Relaxed surfaces of MgAs2O6 (P-31m)

Miller indices refer to the conventional cell with roughly a = 4.8 Å, c = 4.5 Å. A slab's termination, or an adsorbate's site, needn't be the most stable one. Unless it was free, the lattice is the bulk crystal's, which may come from another functional.

A (10-12) slab with CO added as an adsorbate (As16CMg8O49), relaxed in r2SCAN with the first 22 atoms held:
74
Lattice="-9.5429 0 0 -4.7715 -9.4317 0 0 0 22.0671" pbc="T T F"
O -12.361 -8.496 5.833
O -7.589 -8.496 5.833
O -11.573 -5.532 6.038
O -6.801 -5.532 6.038
O -5.641 -0.748 6.494
O -0.869 -0.749 6.494
As -12.248 -6.923 6.653
As -7.476 -6.923 6.653
Mg -7.12 -3.753 6.97
Mg -2.349 -3.753 6.971
O -8.008 -1.728 6.951
O -3.236 -1.728 6.951
O -8.954 -6.567 7.262
O -4.182 -6.567 7.262
As -7.098 -0.094 7.293
As -2.327 -0.094 7.293
O -10.138 -3.127 7.748
O -5.366 -3.127 7.748
O -11.278 -7.819 7.855
O -6.506 -7.819 7.855
As -9.518 -1.344 7.933
As -4.746 -1.345 7.933
O -13.405 -9.233 8.278
O -8.634 -9.233 8.276
O -3.244 -4.385 8.645
O -8.014 -4.382 8.655
O -6.267 -0.78 8.805
O -1.495 -0.778 8.806
Mg -9.582 -7.334 8.948
Mg -4.811 -7.332 8.948
O -10.444 -5.343 9.216
O -5.676 -5.343 9.223
As -9.551 -3.743 9.389
As -4.782 -3.745 9.381
O -8.872 -2.067 9.5
O -4.101 -2.069 9.496
O -12.607 -6.602 10.064
O -7.837 -6.605 10.067
As -11.931 -4.925 10.18
As -7.167 -4.925 10.195
O -11.042 -3.322 10.345
O -6.268 -3.324 10.354
Mg -7.126 -1.338 10.61
Mg -2.348 -1.337 10.615
O -10.436 -7.897 10.751
O -5.661 -7.884 10.753
O -8.707 -4.293 10.935
O -3.925 -4.286 10.917
O -12.839 -8.862 11.283
O -8.063 -8.887 11.27
As -11.953 -7.322 11.623
As -7.187 -7.336 11.621
O -5.425 -0.859 11.705
O -0.652 -0.835 11.714
O -11.339 -5.544 11.808
O -6.574 -5.549 11.819
As -9.6 -8.587 12.256
As -4.829 -8.561 12.268
O -7.749 -2.093 12.308
O -2.976 -2.112 12.305
O -8.689 -6.975 12.603
O -3.92 -6.933 12.613
Mg -4.822 -4.921 12.581
Mg -9.615 -4.909 12.668
As -4.455 -1.756 12.908
As -9.221 -1.719 12.918
O -11.058 -7.927 13.062
O -6.29 -7.92 13.064
O -5.13 -3.146 13.53
O -9.909 -3.085 13.559
O -4.342 -0.182 13.725
O -9.098 -0.144 13.73
C -10.148 -5.716 14.826
O -10.399 -6.085 15.853

A (10-12) slab with H2O added as an adsorbate (As16H2Mg8O49), relaxed in r2SCAN with the first 22 atoms held:
75
Lattice="-9.5429 0 0 -4.7715 -9.4317 0 0 0 22.0671" pbc="T T F"
O -12.361 -8.496 5.833
O -7.589 -8.496 5.833
O -11.573 -5.532 6.038
O -6.801 -5.532 6.038
O -5.641 -0.748 6.494
O -0.869 -0.749 6.494
As -12.248 -6.923 6.653
As -7.476 -6.923 6.653
Mg -7.12 -3.753 6.97
Mg -2.349 -3.753 6.971
O -8.008 -1.728 6.951
O -3.236 -1.728 6.951
O -8.954 -6.567 7.262
O -4.182 -6.567 7.262
As -7.098 -0.094 7.293
As -2.327 -0.094 7.293
O -10.138 -3.127 7.748
O -5.366 -3.127 7.748
O -11.278 -7.819 7.855
O -6.506 -7.819 7.855
As -9.518 -1.344 7.933
As -4.746 -1.345 7.933
O -13.406 -9.233 8.276
O -8.633 -9.233 8.278
O -8.018 -4.385 8.642
O -3.244 -4.38 8.658
O -6.266 -0.778 8.806
O -1.497 -0.78 8.806
Mg -9.584 -7.331 8.945
Mg -4.809 -7.333 8.947
O -10.452 -5.342 9.223
O -5.674 -5.342 9.208
As -9.556 -3.745 9.381
As -4.78 -3.743 9.392
O -8.874 -2.071 9.496
O -4.103 -2.066 9.502
O -12.608 -6.608 10.061
O -7.836 -6.605 10.056
As -11.944 -4.925 10.198
As -7.16 -4.926 10.173
O -6.273 -3.322 10.343
O -11.041 -3.325 10.358
Mg -7.113 -1.34 10.614
Mg -2.357 -1.343 10.61
O -10.424 -7.879 10.75
O -5.665 -7.906 10.752
O -8.697 -4.289 10.914
O -3.942 -4.295 10.942
O -12.824 -8.901 11.255
O -8.061 -8.858 11.287
As -11.958 -7.342 11.613
As -7.177 -7.316 11.615
O -0.653 -0.864 11.705
O -5.42 -0.826 11.722
O -11.349 -5.554 11.818
O -6.562 -5.547 11.792
As -4.813 -8.595 12.245
As -9.596 -8.554 12.266
O -7.745 -2.119 12.302
O -2.981 -2.093 12.313
O -3.913 -6.999 12.589
O -8.684 -6.925 12.612
Mg -9.601 -4.922 12.573
Mg -4.857 -4.879 12.721
As -9.223 -1.761 12.906
As -4.447 -1.703 12.931
O -11.058 -7.918 13.058
O -6.276 -7.925 13.066
O -9.897 -3.15 13.532
O -5.15 -3.046 13.592
O -9.108 -0.187 13.722
O -4.315 -0.125 13.731
H -5.804 -6.588 14.354
O -5.415 -5.704 14.5
H -5.953 -5.221 15.132
